Relaxed structures from a DFT study of Si (Fd-3m); under a constant hydrostatic tension of 2 GPa, in shear on (111) along [11-2]

They can include metastable forms, forms that only their symmetry keeps from distorting, and reference structures, such as a clean host or a free molecule. Many lattices were held, and may come from another functional.

The crystal (Si), relaxed in r2SCAN with the lattice free, under a hydrostatic tension of 2 GPa:
{"group": "Fd-3m", "origin": 2, "cell": {"a": 5.479}, "sites": [["Si", "8a", 0.125, 0.125, 0.125]]}

The crystal (Si), relaxed in r2SCAN with its shear strain held at 1.4% and its other strains free, under a hydrostatic tension of 2 GPa:
{"group": "C2/m", "cell": {"a": 6.681, "b": 3.879, "c": 3.898, "beta": 125.51}, "sites": [["Si", "4i", 0.1247, 0.5, 0.8744]]}

The crystal (Si), relaxed in r2SCAN with its shear strain held at 3.5% and its other strains free, under a hydrostatic tension of 2 GPa:
{"group": "C2/m", "cell": {"a": 6.639, "b": 3.887, "c": 3.935, "beta": 125.93}, "sites": [["Si", "4i", 0.1242, 0.5, 0.8737]]}

The crystal (Si), relaxed in r2SCAN with its shear strain held at 7% and its other strains free, under a hydrostatic tension of 2 GPa:
{"group": "C2/m", "cell": {"a": 6.577, "b": 3.9, "c": 3.997, "beta": 126.73}, "sites": [["Si", "4i", 0.1235, 0.5, 0.8726]]}

The crystal (Si), relaxed in r2SCAN with its shear strain held at 10.5% and its other strains free, under a hydrostatic tension of 2 GPa:
{"group": "C2/m", "cell": {"a": 6.521, "b": 3.914, "c": 4.059, "beta": 127.63}, "sites": [["Si", "4i", 0.1225, 0.5, 0.8715]]}

The crystal (Si), relaxed in r2SCAN with its shear strain held at 14% and its other strains free, under a hydrostatic tension of 2 GPa:
{"group": "C2/m", "cell": {"a": 6.472, "b": 3.928, "c": 4.121, "beta": 128.64}, "sites": [["Si", "4i", 0.1215, 0.5, 0.8704]]}

The crystal (Si), relaxed in r2SCAN with its shear strain held at 17.5% and its other strains free, under a hydrostatic tension of 2 GPa:
{"group": "C2/m", "cell": {"a": 6.428, "b": 3.941, "c": 4.182, "beta": 129.71}, "sites": [["Si", "4i", 0.1202, 0.5, 0.8691]]}

The crystal (Si), relaxed in r2SCAN with its shear strain held at 21% and its other strains free, under a hydrostatic tension of 2 GPa:
{"group": "C2/m", "cell": {"a": 6.389, "b": 3.954, "c": 4.242, "beta": 130.83}, "sites": [["Si", "4i", 0.1187, 0.5, 0.8677]]}

The crystal (Si), relaxed in r2SCAN with its shear strain held at 24.5% and its other strains free, under a hydrostatic tension of 2 GPa:
{"group": "C2/m", "cell": {"a": 6.352, "b": 3.968, "c": 4.301, "beta": 132.0}, "sites": [["Si", "4i", 0.1171, 0.5, 0.8662]]}

The crystal (Si), relaxed in r2SCAN with its shear strain held at 28% and its other strains free, under a hydrostatic tension of 2 GPa:
{"group": "C2/m", "cell": {"a": 6.32, "b": 3.981, "c": 4.359, "beta": 133.2}, "sites": [["Si", "4i", 0.1153, 0.5, 0.8647]]}

The crystal (Si), relaxed in r2SCAN with its shear strain held at 31.5% and its other strains free, under a hydrostatic tension of 2 GPa:
{"group": "C2/m", "cell": {"a": 6.295, "b": 3.994, "c": 4.417, "beta": 134.44}, "sites": [["Si", "4i", 0.1133, 0.5, 0.8632]]}

The crystal (Si), relaxed in r2SCAN with its shear strain held at 35% and its other strains free, under a hydrostatic tension of 2 GPa:
{"group": "C2/m", "cell": {"a": 6.25, "b": 4.009, "c": 4.381, "beta": 134.3}, "sites": [["Si", "4i", 0.2497, 0, 0.3607]]}

The crystal (Si), relaxed in r2SCAN with its shear strain held at 42% and its other strains free, under a hydrostatic tension of 2 GPa:
{"group": "C2/m", "cell": {"a": 6.148, "b": 4.024, "c": 4.161, "beta": 131.74}, "sites": [["Si", "4i", 0.2487, 0, 0.3534]]}

The crystal (Si), relaxed in r2SCAN with its shear strain held at 45.5% and its other strains free, under a hydrostatic tension of 2 GPa:
{"group": "C2/m", "cell": {"a": 6.103, "b": 4.029, "c": 4.056, "beta": 130.41}, "sites": [["Si", "4i", 0.2481, 0, 0.3488]]}

The crystal (Si), relaxed in r2SCAN with its shear strain held at 38.5% and its other strains free, under a hydrostatic tension of 2 GPa:
{"group": "C2/m", "cell": {"a": 6.203, "b": 4.013, "c": 4.274, "beta": 133.06}, "sites": [["Si", "4i", 0.2492, 0, 0.357]]}

The crystal (Si), relaxed in PBEsol with the lattice free, under a hydrostatic tension of 2 GPa:
{"group": "Fd-3m", "origin": 2, "cell": {"a": 5.477}, "sites": [["Si", "8a", 0.125, 0.125, 0.125]]}

The crystal (Si), relaxed in PBEsol with its shear strain held at 1.4% and its other strains free, under a hydrostatic tension of 2 GPa:
{"group": "C2/m", "cell": {"a": 6.678, "b": 3.878, "c": 3.897, "beta": 125.51}, "sites": [["Si", "4i", 0.1247, 0.5, 0.8744]]}

The crystal (Si), relaxed in PBEsol with its shear strain held at 3.5% and its other strains free, under a hydrostatic tension of 2 GPa:
{"group": "C2/m", "cell": {"a": 6.636, "b": 3.886, "c": 3.933, "beta": 125.93}, "sites": [["Si", "4i", 0.1242, 0.5, 0.8736]]}

The crystal (Si), relaxed in PBEsol with its shear strain held at 7% and its other strains free, under a hydrostatic tension of 2 GPa:
{"group": "C2/m", "cell": {"a": 6.572, "b": 3.9, "c": 3.994, "beta": 126.74}, "sites": [["Si", "4i", 0.1233, 0.5, 0.8724]]}

The crystal (Si), relaxed in PBEsol with its shear strain held at 10.5% and its other strains free, under a hydrostatic tension of 2 GPa:
{"group": "C2/m", "cell": {"a": 6.516, "b": 3.913, "c": 4.055, "beta": 127.66}, "sites": [["Si", "4i", 0.1223, 0.5, 0.8711]]}

The crystal (Si), relaxed in PBEsol with its shear strain held at 14% and its other strains free, under a hydrostatic tension of 2 GPa:
{"group": "C2/m", "cell": {"a": 6.464, "b": 3.926, "c": 4.116, "beta": 128.67}, "sites": [["Si", "4i", 0.121, 0.5, 0.8697]]}

The crystal (Si), relaxed in PBEsol with its shear strain held at 17.5% and its other strains free, under a hydrostatic tension of 2 GPa:
{"group": "C2/m", "cell": {"a": 6.418, "b": 3.939, "c": 4.175, "beta": 129.75}, "sites": [["Si", "4i", 0.1195, 0.5, 0.8682]]}

The crystal (Si), relaxed in PBEsol with its shear strain held at 21% and its other strains free, under a hydrostatic tension of 2 GPa:
{"group": "C2/m", "cell": {"a": 6.374, "b": 3.953, "c": 4.233, "beta": 130.88}, "sites": [["Si", "4i", 0.1179, 0.5, 0.8667]]}

The crystal (Si), relaxed in PBEsol with its shear strain held at 24.5% and its other strains free, under a hydrostatic tension of 2 GPa:
{"group": "C2/m", "cell": {"a": 6.334, "b": 3.966, "c": 4.289, "beta": 132.05}, "sites": [["Si", "4i", 0.1161, 0.5, 0.8651]]}

The crystal (Si), relaxed in PBEsol with its shear strain held at 31.5% and its other strains free, under a hydrostatic tension of 2 GPa:
{"group": "C2/m", "cell": {"a": 6.268, "b": 3.99, "c": 4.4, "beta": 134.49}, "sites": [["Si", "4i", 0.1114, 0.5, 0.8612]]}

The crystal (Si), relaxed in PBEsol with its shear strain held at 35% and its other strains free, under a hydrostatic tension of 2 GPa:
{"group": "C2/m", "cell": {"a": 6.226, "b": 3.994, "c": 4.36, "beta": 134.29}, "sites": [["Si", "4i", 0.2497, 0, 0.3579]]}

The crystal (Si), relaxed in PBEsol with its shear strain held at 28% and its other strains free, under a hydrostatic tension of 2 GPa:
{"group": "C2/m", "cell": {"a": 6.3, "b": 3.977, "c": 4.346, "beta": 133.26}, "sites": [["Si", "4i", 0.1139, 0.5, 0.8633]]}

The crystal (Si), relaxed in RPBE with the lattice free, under a hydrostatic tension of 2 GPa:
{"group": "Fd-3m", "origin": 2, "cell": {"a": 5.543}, "sites": [["Si", "8a", 0.125, 0.125, 0.125]]}

The crystal (Si), relaxed in RPBE with its shear strain held at 1.4% and its other strains free, under a hydrostatic tension of 2 GPa:
{"group": "C2/m", "cell": {"a": 6.759, "b": 3.925, "c": 3.944, "beta": 125.51}, "sites": [["Si", "4i", 0.1247, 0.5, 0.8745]]}

The crystal (Si), relaxed in RPBE with its shear strain held at 3.5% and its other strains free, under a hydrostatic tension of 2 GPa:
{"group": "C2/m", "cell": {"a": 6.717, "b": 3.932, "c": 3.981, "beta": 125.92}, "sites": [["Si", "4i", 0.1243, 0.5, 0.8737]]}

The crystal (Si), relaxed in RPBE with its shear strain held at 7% and its other strains free, under a hydrostatic tension of 2 GPa:
{"group": "C2/m", "cell": {"a": 6.653, "b": 3.946, "c": 4.044, "beta": 126.72}, "sites": [["Si", "4i", 0.1235, 0.5, 0.8726]]}

The crystal (Si), relaxed in RPBE with its shear strain held at 10.5% and its other strains free, under a hydrostatic tension of 2 GPa:
{"group": "C2/m", "cell": {"a": 6.597, "b": 3.959, "c": 4.107, "beta": 127.62}, "sites": [["Si", "4i", 0.1226, 0.5, 0.8716]]}

The crystal (Si), relaxed in RPBE with its shear strain held at 14% and its other strains free, under a hydrostatic tension of 2 GPa:
{"group": "C2/m", "cell": {"a": 6.547, "b": 3.973, "c": 4.169, "beta": 128.63}, "sites": [["Si", "4i", 0.1215, 0.5, 0.8705]]}

The crystal (Si), relaxed in RPBE with its shear strain held at 17.5% and its other strains free, under a hydrostatic tension of 2 GPa:
{"group": "C2/m", "cell": {"a": 6.501, "b": 3.986, "c": 4.23, "beta": 129.7}, "sites": [["Si", "4i", 0.1202, 0.5, 0.8692]]}

The crystal (Si), relaxed in RPBE with its shear strain held at 21% and its other strains free, under a hydrostatic tension of 2 GPa:
{"group": "C2/m", "cell": {"a": 6.459, "b": 3.999, "c": 4.29, "beta": 130.83}, "sites": [["Si", "4i", 0.1188, 0.5, 0.8677]]}

The crystal (Si), relaxed in RPBE with its shear strain held at 24.5% and its other strains free, under a hydrostatic tension of 2 GPa:
{"group": "C2/m", "cell": {"a": 6.42, "b": 4.013, "c": 4.348, "beta": 132.0}, "sites": [["Si", "4i", 0.1171, 0.5, 0.8662]]}

The crystal (Si), relaxed in RPBE with its shear strain held at 28% and its other strains free, under a hydrostatic tension of 2 GPa:
{"group": "C2/m", "cell": {"a": 6.386, "b": 4.025, "c": 4.405, "beta": 133.21}, "sites": [["Si", "4i", 0.1152, 0.5, 0.8645]]}

The crystal (Si), relaxed in RPBE with its shear strain held at 35% and its other strains free, under a hydrostatic tension of 2 GPa:
{"group": "C2/m", "cell": {"a": 6.313, "b": 4.047, "c": 4.422, "beta": 134.3}, "sites": [["Si", "4i", 0.2497, 0, 0.36]]}

The crystal (Si), relaxed in RPBE with its shear strain held at 38.5% and its other strains free, under a hydrostatic tension of 2 GPa:
{"group": "C2/m", "cell": {"a": 6.261, "b": 4.05, "c": 4.311, "beta": 133.03}, "sites": [["Si", "4i", 0.2493, 0, 0.356]]}

The crystal (Si), relaxed in RPBE with its shear strain held at 31.5% and its other strains free, under a hydrostatic tension of 2 GPa:
{"group": "C2/m", "cell": {"a": 6.357, "b": 4.038, "c": 4.462, "beta": 134.45}, "sites": [["Si", "4i", 0.1129, 0.5, 0.8627]]}
